Relaxed structures from a DFT study of Mo(HCl)(NH2)Cl4 adsorbed on Mo/N-terminated β-Mo2N(001)

They can include metastable forms and reference structures, such as a clean host or a free molecule. Learned potentials proposed many of the starting structures, and made any amorphous part.

A slab (Cl5H3Mo73N37, net moment 0.2 μB), relaxed in rev-vdW-DF2 with the first 72 atoms held:
118
Lattice="12.0037 0 0 -3.0009 9.0027 0 0 0 30" pbc="T T F"
Mo 1.511 1.5 6
Mo 7.512 1.5 6
Mo -1.49 4.501 6
Mo 4.511 4.501 6
Mo 1.51 7.502 6
Mo 7.512 7.502 6
N 0.01 0 6.094
N 6.012 0 6.094
N 3.011 3.001 6.094
N 9.013 3.001 6.094
N 0.01 6.002 6.094
N 6.012 6.002 6.094
Mo 4.511 1.5 6.189
Mo 10.513 1.5 6.189
Mo 1.511 4.501 6.189
Mo 7.512 4.501 6.189
Mo -1.49 7.502 6.189
Mo 4.511 7.502 6.189
Mo 3.011 0 7.997
Mo 9.013 0 7.997
Mo 0.01 3.001 7.997
Mo 6.012 3.001 7.997
Mo 3.011 6.002 7.997
Mo 9.013 6.002 7.997
N 1.511 1.5 8.091
N 7.512 1.5 8.091
N -1.49 4.501 8.091
N 4.511 4.501 8.091
N 1.51 7.502 8.091
N 7.512 7.502 8.091
Mo 0.01 0 8.185
Mo 6.012 0 8.185
Mo 3.011 3.001 8.185
Mo 9.013 3.001 8.185
Mo 0.01 6.002 8.185
Mo 6.012 6.002 8.185
Mo 4.511 1.5 9.993
Mo 10.513 1.5 9.993
Mo 1.511 4.501 9.993
Mo 7.512 4.501 9.993
Mo -1.49 7.502 9.993
Mo 4.511 7.502 9.993
N 3.011 0 10.088
N 9.013 0 10.088
N 0.01 3.001 10.088
N 6.012 3.001 10.088
N 3.011 6.002 10.088
N 9.013 6.002 10.088
Mo 1.511 1.5 10.182
Mo 7.512 1.5 10.182
Mo -1.49 4.501 10.182
Mo 4.511 4.501 10.182
Mo 1.51 7.502 10.182
Mo 7.512 7.502 10.182
Mo 0.01 0 11.99
Mo 6.012 0 11.99
Mo 3.011 3.001 11.99
Mo 9.013 3.001 11.99
Mo 0.01 6.002 11.99
Mo 6.012 6.002 11.99
N 4.511 1.5 12.084
N 10.513 1.5 12.084
N 1.511 4.501 12.084
N 7.512 4.501 12.084
N -1.49 7.502 12.084
N 4.511 7.502 12.084
Mo 3.011 0 12.178
Mo 9.013 0 12.178
Mo 0.01 3.001 12.178
Mo 6.012 3.001 12.178
Mo 3.011 6.002 12.178
Mo 9.013 6.002 12.178
Mo -1.473 4.489 13.948
N 0.017 5.997 14.044
N 5.993 6.008 14.042
N -2.982 8.997 14.04
N 6.009 0.01 14.089
N 3.009 2.994 14.067
N 9.016 3 14.077
Mo 7.492 7.527 14.087
Mo 1.503 1.477 14.197
Mo 7.533 1.526 14.223
Mo 1.537 4.519 14.248
Mo 4.508 4.508 14.166
Mo 7.501 4.495 14.245
Mo 1.492 7.484 14.191
Mo 4.504 1.501 14.279
Mo 10.484 1.484 14.258
Mo -1.47 7.53 14.265
Mo 4.488 7.489 14.266
Mo 8.983 5.946 15.92
Mo 3.02 0.003 16.012
Mo 9.076 0.036 16.014
Mo 5.99 2.996 16
N -1.486 4.537 15.96
Mo 3.036 6.018 15.984
Mo 5.989 5.958 16.03
Mo 11.974 0.057 16.077
Mo 0.005 3.044 16.055
Mo 3.006 2.989 16.061
Mo 0.078 6.038 16.07
Mo 3.018 8.999 16.08
Mo 8.947 2.997 16.156
N 7.503 7.455 16.166
N 1.545 1.477 16.347
N 4.484 4.491 16.348
N 7.456 1.483 16.39
N 1.549 7.53 16.372
Cl 10.524 0.506 18.095
Cl 0.366 4.529 18.109
Cl 8.585 4.576 18.082
Mo 10.355 2.913 18.764
H 8.58 1.094 19.628
N 8.906 2.061 19.713
Cl 0.232 2.107 20.156
H 8.376 2.567 20.427
Cl 10.462 4.521 20.824
H -0.531 3.524 20.937

A slab (Cl5H3Mo73N37), relaxed in rev-vdW-DF2 with the first 72 atoms held:
118
Lattice="12.0037 0 0 -3.0009 9.0027 0 0 0 30" pbc="T T F"
Mo 1.511 1.5 6
Mo 7.512 1.5 6
Mo -1.49 4.501 6
Mo 4.511 4.501 6
Mo 1.51 7.502 6
Mo 7.512 7.502 6
N 0.01 0 6.094
N 6.012 0 6.094
N 3.011 3.001 6.094
N 9.013 3.001 6.094
N 0.01 6.002 6.094
N 6.012 6.002 6.094
Mo 4.511 1.5 6.189
Mo 10.513 1.5 6.189
Mo 1.511 4.501 6.189
Mo 7.512 4.501 6.189
Mo -1.49 7.502 6.189
Mo 4.511 7.502 6.189
Mo 3.011 0 7.997
Mo 9.013 0 7.997
Mo 0.01 3.001 7.997
Mo 6.012 3.001 7.997
Mo 3.011 6.002 7.997
Mo 9.013 6.002 7.997
N 1.511 1.5 8.091
N 7.512 1.5 8.091
N -1.49 4.501 8.091
N 4.511 4.501 8.091
N 1.51 7.502 8.091
N 7.512 7.502 8.091
Mo 0.01 0 8.185
Mo 6.012 0 8.185
Mo 3.011 3.001 8.185
Mo 9.013 3.001 8.185
Mo 0.01 6.002 8.185
Mo 6.012 6.002 8.185
Mo 4.511 1.5 9.993
Mo 10.513 1.5 9.993
Mo 1.511 4.501 9.993
Mo 7.512 4.501 9.993
Mo -1.49 7.502 9.993
Mo 4.511 7.502 9.993
N 3.011 0 10.088
N 9.013 0 10.088
N 0.01 3.001 10.088
N 6.012 3.001 10.088
N 3.011 6.002 10.088
N 9.013 6.002 10.088
Mo 1.511 1.5 10.182
Mo 7.512 1.5 10.182
Mo -1.49 4.501 10.182
Mo 4.511 4.501 10.182
Mo 1.51 7.502 10.182
Mo 7.512 7.502 10.182
Mo 0.01 0 11.99
Mo 6.012 0 11.99
Mo 3.011 3.001 11.99
Mo 9.013 3.001 11.99
Mo 0.01 6.002 11.99
Mo 6.012 6.002 11.99
N 4.511 1.5 12.084
N 10.513 1.5 12.084
N 1.511 4.501 12.084
N 7.512 4.501 12.084
N -1.49 7.502 12.084
N 4.511 7.502 12.084
Mo 3.011 0 12.178
Mo 9.013 0 12.178
Mo 0.01 3.001 12.178
Mo 6.012 3.001 12.178
Mo 3.011 6.002 12.178
Mo 9.013 6.002 12.178
N 0.021 0.025 14.047
N 6.005 0.005 14.039
N 3.003 3.028 14.033
Mo 4.52 4.502 14.036
Mo 7.521 7.517 14.009
Mo 7.545 1.457 14.148
N 9.017 2.998 14.058
N 0.009 6.002 14.051
N 6.005 5.995 14.085
Mo 1.483 7.528 14.089
Mo 1.518 1.538 14.172
Mo -1.464 4.477 14.168
Mo 4.475 1.503 14.27
Mo 10.508 1.514 14.266
Mo 1.469 4.468 14.27
Mo 7.485 4.508 14.268
Mo -1.491 7.519 14.251
Mo 4.526 7.507 14.273
Mo 9.026 5.987 15.922
Mo 0.02 0.013 16.035
Mo 5.987 0.027 16.02
Mo -0.012 3.003 15.984
Mo 6.078 3.002 15.961
Mo 8.985 3.025 16.047
Mo -0.048 6 16.04
Mo 6.001 8.933 16.003
Mo -0.015 8.994 15.966
Mo 2.909 2.945 16.102
N 7.595 7.476 16.111
N 4.502 4.421 16.163
Mo 2.946 6.059 16.191
Mo 5.957 6.146 16.199
N 1.43 7.558 16.23
N 7.552 1.447 16.282
N 1.448 1.47 16.345
N 10.508 4.481 16.355
Mo 4.489 5.196 18.127
N 2.787 6.329 18.299
Cl 5.688 7.475 18.3
Cl 6.4 3.439 18.353
Cl 3.079 3.143 18.542
H 2.86 7.272 18.704
H 2.029 5.839 18.788
Cl 4.671 5.293 20.514
H 4.95 3.08 21.114
Cl 5.097 1.818 21.438

A slab (Cl5H3Mo73N37), relaxed in rev-vdW-DF2 with the first 72 atoms held:
118
Lattice="12.0037 0 0 -3.0009 9.0027 0 0 0 30" pbc="T T F"
Mo 1.511 1.5 6
Mo 7.512 1.5 6
Mo -1.49 4.501 6
Mo 4.511 4.501 6
Mo 1.51 7.502 6
Mo 7.512 7.502 6
N 0.01 0 6.094
N 6.012 0 6.094
N 3.011 3.001 6.094
N 9.013 3.001 6.094
N 0.01 6.002 6.094
N 6.012 6.002 6.094
Mo 4.511 1.5 6.189
Mo 10.513 1.5 6.189
Mo 1.511 4.501 6.189
Mo 7.512 4.501 6.189
Mo -1.49 7.502 6.189
Mo 4.511 7.502 6.189
Mo 3.011 0 7.997
Mo 9.013 0 7.997
Mo 0.01 3.001 7.997
Mo 6.012 3.001 7.997
Mo 3.011 6.002 7.997
Mo 9.013 6.002 7.997
N 1.511 1.5 8.091
N 7.512 1.5 8.091
N -1.49 4.501 8.091
N 4.511 4.501 8.091
N 1.51 7.502 8.091
N 7.512 7.502 8.091
Mo 0.01 0 8.185
Mo 6.012 0 8.185
Mo 3.011 3.001 8.185
Mo 9.013 3.001 8.185
Mo 0.01 6.002 8.185
Mo 6.012 6.002 8.185
Mo 4.511 1.5 9.993
Mo 10.513 1.5 9.993
Mo 1.511 4.501 9.993
Mo 7.512 4.501 9.993
Mo -1.49 7.502 9.993
Mo 4.511 7.502 9.993
N 3.011 0 10.088
N 9.013 0 10.088
N 0.01 3.001 10.088
N 6.012 3.001 10.088
N 3.011 6.002 10.088
N 9.013 6.002 10.088
Mo 1.511 1.5 10.182
Mo 7.512 1.5 10.182
Mo -1.49 4.501 10.182
Mo 4.511 4.501 10.182
Mo 1.51 7.502 10.182
Mo 7.512 7.502 10.182
Mo 0.01 0 11.99
Mo 6.012 0 11.99
Mo 3.011 3.001 11.99
Mo 9.013 3.001 11.99
Mo 0.01 6.002 11.99
Mo 6.012 6.002 11.99
N 4.511 1.5 12.084
N 10.513 1.5 12.084
N 1.511 4.501 12.084
N 7.512 4.501 12.084
N -1.49 7.502 12.084
N 4.511 7.502 12.084
Mo 3.011 0 12.178
Mo 9.013 0 12.178
Mo 0.01 3.001 12.178
Mo 6.012 3.001 12.178
Mo 3.011 6.002 12.178
Mo 9.013 6.002 12.178
N 3.017 2.991 14.039
N 9.008 2.996 14.046
N 0.002 0.009 14.055
Mo -1.489 4.506 14.059
Mo 4.513 4.499 14.097
N 0.007 6.001 14.067
N 6.014 6.01 14.054
N 3.007 8.996 14.076
Mo 1.537 1.508 14.167
Mo 7.527 1.496 14.165
Mo 1.489 7.48 14.201
Mo 7.51 7.499 14.166
Mo 4.484 1.485 14.28
Mo 10.517 1.513 14.262
Mo 1.512 4.516 14.257
Mo 7.498 4.488 14.252
Mo -1.48 7.527 14.256
Mo 4.522 7.516 14.263
Mo 3.007 0.006 16.002
Mo 11.99 0.015 16.037
Mo -0.023 2.998 15.999
Mo 6.022 2.987 15.962
Mo 8.929 2.983 16.045
Mo 2.981 5.934 15.998
Mo 6.076 6.022 16.046
Mo 9.044 6.021 15.984
Mo 5.996 8.996 15.969
Mo 6.02 0.017 16.069
Mo 2.96 3.086 16.08
N 10.48 4.476 16.121
N 4.596 4.495 16.184
Mo 0 6.098 16.169
N 1.532 1.483 16.296
N 1.557 7.546 16.343
N 7.512 7.538 16.346
N 7.506 1.476 16.368
Cl -1.446 6.762 18.027
Cl 2.574 4.667 18.16
Cl -0.236 3.018 18.464
Mo 0.205 5.354 19.113
Cl 1.39 7.364 19.672
H 9.815 5.66 20.273
N -1.225 5.339 20.392
H 1.947 5.957 21.003
Cl 1.643 4.645 21.209
H -1.081 4.94 21.323

A slab (Cl5H3Mo73N37), relaxed in rev-vdW-DF2 with the first 72 atoms held:
118
Lattice="12.0037 0 0 -3.0009 9.0027 0 0 0 30" pbc="T T F"
Mo 1.511 1.5 6
Mo 7.512 1.5 6
Mo -1.49 4.501 6
Mo 4.511 4.501 6
Mo 1.51 7.502 6
Mo 7.512 7.502 6
N 0.01 0 6.094
N 6.012 0 6.094
N 3.011 3.001 6.094
N 9.013 3.001 6.094
N 0.01 6.002 6.094
N 6.012 6.002 6.094
Mo 4.511 1.5 6.189
Mo 10.513 1.5 6.189
Mo 1.511 4.501 6.189
Mo 7.512 4.501 6.189
Mo -1.49 7.502 6.189
Mo 4.511 7.502 6.189
Mo 3.011 0 7.997
Mo 9.013 0 7.997
Mo 0.01 3.001 7.997
Mo 6.012 3.001 7.997
Mo 3.011 6.002 7.997
Mo 9.013 6.002 7.997
N 1.511 1.5 8.091
N 7.512 1.5 8.091
N -1.49 4.501 8.091
N 4.511 4.501 8.091
N 1.51 7.502 8.091
N 7.512 7.502 8.091
Mo 0.01 0 8.185
Mo 6.012 0 8.185
Mo 3.011 3.001 8.185
Mo 9.013 3.001 8.185
Mo 0.01 6.002 8.185
Mo 6.012 6.002 8.185
Mo 4.511 1.5 9.993
Mo 10.513 1.5 9.993
Mo 1.511 4.501 9.993
Mo 7.512 4.501 9.993
Mo -1.49 7.502 9.993
Mo 4.511 7.502 9.993
N 3.011 0 10.088
N 9.013 0 10.088
N 0.01 3.001 10.088
N 6.012 3.001 10.088
N 3.011 6.002 10.088
N 9.013 6.002 10.088
Mo 1.511 1.5 10.182
Mo 7.512 1.5 10.182
Mo -1.49 4.501 10.182
Mo 4.511 4.501 10.182
Mo 1.51 7.502 10.182
Mo 7.512 7.502 10.182
Mo 0.01 0 11.99
Mo 6.012 0 11.99
Mo 3.011 3.001 11.99
Mo 9.013 3.001 11.99
Mo 0.01 6.002 11.99
Mo 6.012 6.002 11.99
N 4.511 1.5 12.084
N 10.513 1.5 12.084
N 1.511 4.501 12.084
N 7.512 4.501 12.084
N -1.49 7.502 12.084
N 4.511 7.502 12.084
Mo 3.011 0 12.178
Mo 9.013 0 12.178
Mo 0.01 3.001 12.178
Mo 6.012 3.001 12.178
Mo 3.011 6.002 12.178
Mo 9.013 6.002 12.178
N 3.012 3.002 14.037
N 9.008 2.989 14.038
Mo 4.473 4.543 14.031
N -0.008 5.996 14.046
N 6.021 5.997 14.04
Mo 1.506 7.497 14.034
N 0.009 0.003 14.071
N 6.026 0.004 14.061
Mo 7.482 1.516 14.079
Mo 1.54 1.515 14.183
Mo 10.485 4.487 14.165
Mo 7.527 7.481 14.166
Mo 4.53 1.464 14.274
Mo 10.518 1.518 14.272
Mo 1.54 4.502 14.26
Mo 7.544 4.512 14.273
Mo -1.504 7.497 14.26
Mo 4.477 7.494 14.277
Mo 2.997 5.992 15.936
Mo -0.027 8.968 15.938
Mo 0.041 2.985 15.964
Mo 0.033 5.979 16.031
Mo 6.044 6.036 16.027
Mo 9.028 6.024 15.972
Mo 6.023 8.985 15.985
Mo 0.01 0.03 16.057
Mo 3.109 2.936 16.085
Mo 5.959 2.967 16.106
Mo 9.103 3.141 16.099
N 4.507 4.59 16.146
N 7.618 1.559 16.185
N 1.476 7.488 16.154
Mo 2.947 8.967 16.224
N 1.524 1.508 16.342
N -1.4 4.552 16.331
N 7.572 7.492 16.322
Mo 6.787 1.526 18.131
Cl 4.409 2.621 18.285
N 2.655 8.811 18.31
Cl 8.823 0.077 18.45
Cl 8.582 3.392 18.464
H 1.713 8.907 18.711
H 3.146 8.076 18.832
Cl 6.625 1.706 20.51
H 8.809 1.841 21.196
Cl 10.069 1.877 21.554
